Relaxed structures from a DFT study of Sn on C's site at the perfect 60° dislocation in C (Fd-3m)

They can include metastable forms and reference structures, such as a clean host or a free molecule. Learned potentials proposed many of the starting structures, and made any amorphous part.

The defect in the dipole's cell (C575Sn, charge -2), relaxed in r2SCAN:
576
Lattice="12.0139 -12.4428 -0.6618 14.2418 12.4428 0.4701 0 0 10.0687" pbc="T T T"
C 15.622 -0.22 -0.083
C 16.98 0.348 -0.099
C 13 -10.64 0.029
C 14.517 -10.137 0.044
C 10.16 -2.404 0.026
C 14.432 -2.334 0.002
Sn 19.268 -2.003 0.038
C 11.528 -1.849 -0.016
C 15.828 -1.779 -0.007
C 10.175 -10.088 0.067
C 10.262 -8.556 0.102
C 14.614 -8.587 0.074
C 16.123 -8.095 0.104
C 11.713 -8.047 0.083
C 11.739 -6.507 0.09
C 16.132 -6.52 0.105
C 8.881 -6.016 0.149
C 13.183 -5.986 0.077
C 17.611 -5.994 0.142
C 8.864 -4.515 0.132
C 13.14 -4.433 0.057
C 17.587 -4.404 0.122
C 10.255 -3.953 0.079
C 14.57 -3.9 0.051
C 7.42 -2.127 0.141
C 7.449 -6.502 0.224
C 19.116 -4.012 0.177
C 7.204 -0.688 0.197
C 6.02 -4.054 0.328
C 4.591 -4.484 0.397
C 6.044 -2.596 0.361
C 21.194 -1.57 0.385
C 25.552 -0.253 0.441
C 21.311 -0.071 0.403
C 3.349 -1.873 0.525
C 22.775 0.357 0.454
C 3.588 -0.317 0.634
C 0.793 0.257 0.643
C 22.97 1.88 0.554
C 5.091 0.115 0.696
C 20.223 2.558 0.714
C 20.242 4.018 0.744
C 21.676 4.455 0.676
C 5.447 1.66 0.754
C 18.811 6.471 0.847
C 19.043 0.622 0.879
C 18.841 2.075 0.923
C 7.195 2.152 0.902
C 7.136 3.779 0.88
C 8.642 4.36 0.928
C 17.388 4.484 0.935
C 8.619 5.967 0.91
C 17.379 5.988 0.92
C 10.322 1.785 1.041
C 11.748 2.34 1.043
C 16.065 2.398 1.035
C 11.649 3.897 1.002
C 15.985 3.938 0.985
C 13.093 4.427 1.002
C 13.069 5.979 0.989
C 10.119 6.503 0.959
C 14.524 6.497 0.979
C 14.572 8.04 0.991
C 10.16 8.089 0.974
C 16.029 8.547 0.972
C 11.695 8.582 1.005
C 11.867 10.139 1.046
C 16.142 10.091 1.012
C 9.222 -0.339 1.143
C 10.57 0.227 1.127
C 14.682 1.848 1.07
C 13.353 10.636 1.056
C 13.668 -1.821 1.242
C 13.482 -0.256 1.172
C 17.779 -0.098 1.235
C 14.872 0.292 1.155
C 10.842 -10.619 1.303
C 12.319 -10.113 1.3
C 12.417 -8.568 1.331
C 13.897 -8.059 1.333
C 13.917 -6.504 1.339
C 15.385 -5.988 1.349
C 10.984 -4.456 1.337
C 15.339 -4.413 1.326
C 12.393 -3.919 1.309
C 16.793 -3.864 1.343
C 12.277 -2.36 1.261
C 16.605 -2.27 1.3
C 9.434 -1.922 1.282
C 9.564 -8.037 1.382
C 9.589 -6.519 1.393
C 18.38 -6.513 1.435
C 11.017 -5.995 1.356
C 8.161 -4.058 1.418
C 8.124 -2.59 1.359
C 6.731 -6.015 1.525
C 6.736 -4.538 1.535
C 19.863 -4.363 1.478
C 17.939 -1.618 1.464
C 21.455 -3.802 1.561
C 21.686 -2.202 1.645
C 20.563 0.507 1.616
C 3.902 -3.952 1.694
C 3.973 -2.433 1.742
C 5.371 -2.019 1.703
C 23.215 -1.77 1.659
C 23.404 -0.209 1.703
C 24.894 0.277 1.716
C 22.298 2.412 1.849
C 7.131 -0.628 1.897
C 5.668 -0.502 1.936
C 1.451 -0.274 1.893
C 2.962 0.223 1.915
C 20.865 1.984 1.885
C 22.365 3.927 1.897
C 3.188 1.766 1.964
C 4.775 2.237 2.01
C 4.847 3.811 2.038
C 6.376 4.311 2.106
C 19.527 4.495 2.058
C 19.529 5.975 2.068
C 8.03 1.684 2.224
C 18.162 2.469 2.239
C 9.416 3.856 2.219
C 18.113 3.986 2.18
C 10.886 4.409 2.244
C 15.255 4.446 2.244
C 10.859 5.981 2.232
C 15.238 5.982 2.229
C 7.874 6.481 2.163
C 12.342 6.497 2.247
C 16.671 6.501 2.194
C 16.71 8.019 2.208
C 8.332 0.151 2.301
C 12.521 1.823 2.328
C 16.806 1.908 2.313
C 9.51 2.288 2.258
C 13.927 2.361 2.312
C 13.834 3.913 2.268
C 12.391 8.052 2.261
C 13.88 8.562 2.264
C 14.015 10.112 2.302
C 15.488 10.619 2.299
C 11.325 -0.285 2.419
C 12.711 0.262 2.403
C 17.053 0.386 2.449
C 12.997 -10.639 2.547
C 10.161 -2.406 2.548
C 14.431 -2.333 2.531
C 11.527 -1.85 2.506
C 15.832 -1.787 2.528
C 15.662 -0.218 2.453
C 10.168 -10.092 2.58
C 14.515 -10.135 2.562
C 10.259 -8.558 2.619
C 14.614 -8.585 2.592
C 16.125 -8.09 2.621
C 11.712 -8.048 2.6
C 11.738 -6.508 2.607
C 16.134 -6.511 2.623
C 13.182 -5.987 2.594
C 13.14 -4.433 2.574
C 17.571 -4.378 2.634
C 10.255 -3.955 2.601
C 14.57 -3.9 2.569
C 18.756 -2.184 2.616
C 7.383 -2.049 2.571
C 7.448 -6.508 2.744
C 8.881 -6.022 2.676
C 17.617 -5.98 2.66
C 8.865 -4.523 2.659
C 19.041 -3.766 2.66
C 6.023 -4.035 2.84
C 4.593 -4.475 2.912
C 6.043 -2.559 2.862
C 21.065 -1.605 2.883
C 21.184 -0.122 2.901
C 3.358 -1.873 3.05
C 25.549 -0.254 2.961
C 22.732 0.346 2.958
C 22.956 1.872 3.066
C 3.615 -0.323 3.168
C 5.193 0.115 3.234
C 0.789 0.257 3.162
C 20.225 2.526 3.246
C 21.674 4.447 3.196
C 5.48 1.661 3.277
C 20.24 4.001 3.266
C 7.191 2.145 3.421
C 7.138 3.777 3.402
C 17.387 4.494 3.442
C 8.616 5.962 3.435
C 17.379 5.994 3.428
C 18.813 6.478 3.362
C 18.877 2.006 3.527
C 11.646 3.896 3.521
C 15.983 3.944 3.5
C 8.642 4.357 3.452
C 13.091 4.426 3.521
C 13.068 5.979 3.507
C 10.115 6.505 3.478
C 14.524 6.497 3.497
C 14.572 8.04 3.51
C 10.146 8.094 3.49
C 16.03 8.546 3.492
C 11.684 8.583 3.524
C 16.146 10.091 3.535
C 10.522 0.225 3.633
C 10.31 1.782 3.557
C 14.681 1.85 3.584
C 11.744 2.336 3.561
C 16.061 2.406 3.55
C 11.845 10.138 3.57
C 13.344 10.637 3.578
C 9.132 -0.36 3.651
C 13.482 -0.256 3.682
C 14.87 0.289 3.667
C 10.833 -10.622 3.819
C 12.316 -10.114 3.817
C 12.415 -8.569 3.848
C 15.334 -4.415 3.846
C 12.392 -3.92 3.826
C 12.274 -2.361 3.778
C 16.643 -2.293 3.827
C 9.413 -1.907 3.79
C 13.663 -1.823 3.759
C 18.11 -1.714 3.849
C 17.878 -0.166 3.787
C 13.896 -8.059 3.851
C 9.566 -8.038 3.9
C 9.591 -6.525 3.911
C 13.916 -6.505 3.856
C 18.38 -6.495 3.946
C 11.017 -5.997 3.874
C 15.384 -5.986 3.867
C 10.984 -4.458 3.854
C 8.142 -4.02 3.921
C 16.789 -3.865 3.864
C 8.087 -2.506 3.86
C 6.731 -6.009 4.038
C 6.733 -4.529 4.047
C 19.853 -4.273 3.968
C 21.43 -3.787 4.07
C 21.6 -2.211 4.13
C 3.91 -3.949 4.212
C 5.416 -2.012 4.229
C 23.177 -1.765 4.178
C 23.376 -0.217 4.212
C 24.883 0.276 4.229
C 20.63 0.472 4.179
C 19.137 0.57 4.192
C 3.996 -2.427 4.264
C 1.447 -0.273 4.404
C 2.952 0.224 4.424
C 20.905 1.989 4.407
C 22.313 2.414 4.37
C 22.371 3.928 4.415
C 5.766 -0.537 4.515
C 3.187 1.768 4.475
C 4.777 2.242 4.523
C 4.849 3.817 4.553
C 6.377 4.318 4.622
C 19.524 4.504 4.57
C 19.529 5.981 4.581
C 18.129 2.551 4.738
C 9.413 3.852 4.737
C 18.095 4.022 4.683
C 10.855 5.984 4.748
C 15.239 5.983 4.747
C 7.857 6.518 4.653
C 16.674 6.498 4.712
C 16.714 8.019 4.726
C 8.029 1.661 4.754
C 12.521 1.823 4.842
C 16.796 1.909 4.809
C 9.508 2.279 4.777
C 13.928 2.361 4.828
C 13.835 3.914 4.785
C 10.884 4.408 4.762
C 15.256 4.448 4.761
C 12.339 6.498 4.765
C 12.384 8.053 4.778
C 13.876 8.562 4.781
C 14.01 10.112 4.818
C 15.484 10.619 4.814
C 11.323 -0.286 4.928
C 8.384 0.107 4.889
C 12.71 0.262 4.911
C 16.994 0.335 4.94
C 14.429 -2.338 5.035
C 11.523 -1.85 5.018
C 15.833 -1.793 5.029
C 15.629 -0.226 4.951
C 12.998 -10.64 5.063
C 10.165 -10.098 5.101
C 14.518 -10.135 5.079
C 10.256 -8.561 5.137
C 14.615 -8.584 5.109
C 11.71 -8.05 5.117
C 16.128 -8.088 5.138
C 11.736 -6.509 5.124
C 16.136 -6.506 5.14
C 13.18 -5.988 5.112
C 13.136 -4.435 5.091
C 17.576 -4.366 5.148
C 10.254 -3.953 5.113
C 14.564 -3.903 5.084
C 10.157 -2.404 5.06
C 18.915 -2.176 5.125
C 8.88 -6.017 5.184
C 17.624 -5.97 5.176
C 8.864 -4.515 5.166
C 19.08 -3.76 5.186
C 7.42 -2.128 5.176
C 7.204 -0.688 5.231
C 7.449 -6.503 5.258
C 4.591 -4.484 5.431
C 6.02 -4.054 5.362
C 6.045 -2.596 5.395
C 20.954 -1.635 5.396
C 21.225 -0.121 5.431
C 25.545 -0.254 5.475
C 22.735 0.323 5.488
C 3.351 -1.873 5.559
C 22.951 1.864 5.589
C 3.589 -0.317 5.668
C 5.092 0.115 5.731
C 0.792 0.257 5.677
C 20.223 2.558 5.747
C 21.675 4.454 5.71
C 5.448 1.661 5.789
C 20.242 4.018 5.778
C 19.049 0.633 5.899
C 7.195 2.152 5.936
C 7.135 3.782 5.914
C 8.607 5.987 5.942
C 18.811 6.472 5.881
C 18.84 2.08 5.956
C 11.648 3.898 6.036
C 15.984 3.94 6.016
C 8.637 4.365 5.961
C 13.092 4.427 6.036
C 17.388 4.486 5.968
C 13.068 5.979 6.023
C 17.379 5.989 5.954
C 10.109 6.514 5.992
C 14.524 6.497 6.013
C 14.572 8.04 6.025
C 10.134 8.102 6.006
C 16.029 8.547 6.006
C 11.677 8.587 6.038
C 16.143 10.091 6.046
C 10.321 1.784 6.075
C 14.682 1.848 6.101
C 11.748 2.34 6.077
C 16.065 2.401 6.062
C 11.834 10.141 6.08
C 13.34 10.638 6.089
C 9.222 -0.339 6.177
C 13.48 -0.257 6.202
C 17.814 -0.12 6.212
C 10.57 0.226 6.161
C 14.872 0.289 6.184
C 10.837 -10.622 6.336
C 12.317 -10.114 6.333
C 12.39 -3.92 6.342
C 12.272 -2.361 6.292
C 16.629 -2.284 6.296
C 9.432 -1.922 6.317
C 13.662 -1.823 6.27
C 18.087 -1.701 6.288
C 12.416 -8.569 6.364
C 13.896 -8.059 6.367
C 9.562 -8.039 6.416
C 9.588 -6.521 6.427
C 13.916 -6.504 6.372
C 11.016 -5.996 6.39
C 15.384 -5.986 6.383
C 10.982 -4.457 6.371
C 15.333 -4.414 6.358
C 16.784 -3.863 6.368
C 8.123 -2.59 6.394
C 18.38 -6.497 6.462
C 19.849 -4.28 6.495
C 8.161 -4.058 6.453
C 6.731 -6.014 6.559
C 6.736 -4.538 6.57
C 21.424 -3.789 6.599
C 20.536 0.499 6.649
C 3.902 -3.952 6.728
C 21.578 -2.216 6.666
C 5.371 -2.02 6.737
C 23.174 -1.765 6.677
C 23.384 -0.217 6.73
C 24.886 0.275 6.746
C 3.974 -2.433 6.776
C 7.131 -0.629 6.932
C 1.451 -0.273 6.926
C 2.963 0.224 6.948
C 20.861 1.979 6.917
C 22.292 2.408 6.883
C 22.363 3.925 6.93
C 5.668 -0.502 6.97
C 3.189 1.767 6.997
C 4.776 2.239 7.043
C 4.849 3.815 7.071
C 6.377 4.316 7.137
C 19.527 4.495 7.091
C 19.529 5.976 7.102
C 9.416 3.855 7.248
C 18.113 3.988 7.213
C 7.856 6.515 7.17
C 16.671 6.501 7.228
C 16.71 8.018 7.242
C 8.332 0.15 7.335
C 8.03 1.684 7.258
C 16.808 1.906 7.322
C 9.51 2.287 7.29
C 13.928 2.361 7.344
C 18.161 2.472 7.267
C 13.835 3.913 7.301
C 10.885 4.41 7.275
C 15.255 4.445 7.277
C 10.857 5.984 7.262
C 15.238 5.981 7.263
C 12.34 6.498 7.278
C 12.387 8.053 7.291
C 13.878 8.562 7.295
C 14.014 10.112 7.33
C 15.489 10.619 7.329
C 12.71 0.261 7.436
C 17.057 0.386 7.442
C 12.521 1.823 7.36
C 14.428 -2.332 7.541
C 11.527 -1.85 7.539
C 15.828 -1.786 7.531
C 11.325 -0.285 7.452
C 15.661 -0.217 7.471
C 12.998 -10.639 7.579
C 10.168 -10.092 7.613
C 14.515 -10.134 7.595
C 14.614 -8.585 7.625
C 11.712 -8.049 7.633
C 11.737 -6.508 7.641
C 13.182 -5.987 7.628
C 13.139 -4.433 7.608
C 10.255 -3.955 7.636
C 14.569 -3.9 7.599
C 10.16 -2.406 7.582
C 18.724 -2.187 7.553
C 7.383 -2.049 7.606
C 10.258 -8.558 7.652
C 16.125 -8.09 7.654
C 16.133 -6.511 7.656
C 8.881 -6.022 7.71
C 17.616 -5.979 7.691
C 8.865 -4.523 7.694
C 17.566 -4.377 7.662
C 19.03 -3.763 7.685
C 7.448 -6.508 7.778
C 4.593 -4.475 7.946
C 6.023 -4.035 7.874
C 6.043 -2.559 7.897
C 21.187 -0.118 7.941
C 21.059 -1.607 7.957
C 25.55 -0.254 7.989
C 22.733 0.345 7.99
C 3.358 -1.874 8.083
C 22.956 1.872 8.099
C 3.615 -0.323 8.202
C 0.789 0.257 8.192
C 21.673 4.447 8.229
C 5.193 0.115 8.268
C 5.481 1.661 8.311
C 20.224 2.527 8.279
C 20.239 4.002 8.3
C 7.138 3.777 8.432
C 8.618 5.959 8.45
C 18.813 6.477 8.396
C 7.191 2.145 8.453
C 15.984 3.94 8.53
C 8.642 4.356 8.472
C 17.387 4.493 8.476
C 13.069 5.978 8.539
C 17.379 5.994 8.463
C 10.116 6.504 8.506
C 14.524 6.496 8.53
C 14.572 8.039 8.542
C 10.149 8.092 8.521
C 16.03 8.546 8.524
C 11.687 8.583 8.55
C 10.311 1.781 8.59
C 14.682 1.849 8.615
C 18.875 2.009 8.558
C 11.745 2.336 8.594
C 16.064 2.399 8.577
C 11.646 3.896 8.553
C 13.092 4.426 8.553
C 11.85 10.138 8.584
C 16.146 10.091 8.567
C 13.347 10.637 8.597
C 17.931 -1.618 8.658
C 9.133 -0.36 8.686
C 13.483 -0.255 8.713
C 17.823 -0.125 8.747
C 10.523 0.225 8.667
C 14.87 0.291 8.695
C 12.278 -2.361 8.809
C 16.596 -2.271 8.817
C 9.414 -1.907 8.825
C 13.668 -1.821 8.787
C 10.839 -10.619 8.851
C 12.318 -10.113 8.85
C 12.417 -8.568 8.881
C 13.896 -8.059 8.885
C 9.568 -8.036 8.934
C 9.593 -6.523 8.945
C 13.917 -6.504 8.89
C 11.019 -5.996 8.908
C 15.385 -5.988 8.901
C 10.986 -4.457 8.889
C 15.339 -4.414 8.88
C 12.394 -3.919 8.86
C 16.793 -3.862 8.891
C 8.088 -2.506 8.895
C 18.38 -6.509 8.975
C 19.871 -4.365 9.002
C 8.142 -4.02 8.955
C 6.731 -6.009 9.072
C 6.733 -4.529 9.082
C 21.472 -3.802 9.113
C 3.91 -3.949 9.247
C 21.728 -2.194 9.161
C 23.229 -1.769 9.195
C 23.401 -0.209 9.24
C 20.649 0.487 9.216
C 19.131 0.566 9.208
C 3.995 -2.427 9.298
C 5.415 -2.012 9.263
C 24.893 0.279 9.259
C 1.447 -0.273 9.437
C 20.907 1.997 9.442
C 22.318 2.42 9.403
C 22.373 3.931 9.448
C 5.766 -0.537 9.549
C 2.952 0.224 9.457
C 3.187 1.767 9.508
C 4.776 2.241 9.556
C 4.847 3.813 9.586
C 19.523 4.503 9.604
C 19.529 5.981 9.616
C 18.094 4.021 9.717
C 6.376 4.314 9.653
C 7.876 6.481 9.664
C 16.674 6.497 9.746
C 8.029 1.661 9.787
C 16.793 1.909 9.845
C 9.509 2.279 9.809
C 18.129 2.548 9.773
C 9.414 3.852 9.768
C 13.836 3.913 9.819
C 10.885 4.407 9.794
C 15.258 4.444 9.795
C 10.858 5.98 9.78
C 15.239 5.981 9.78
C 12.341 6.496 9.796
C 16.714 8.019 9.76
C 12.39 8.052 9.808
C 13.879 8.561 9.812
C 14.013 10.112 9.847
C 15.485 10.618 9.845
C 8.385 0.107 9.923
C 12.713 0.262 9.945
C 12.522 1.823 9.877
C 13.93 2.361 9.862
C 11.325 -0.286 9.962
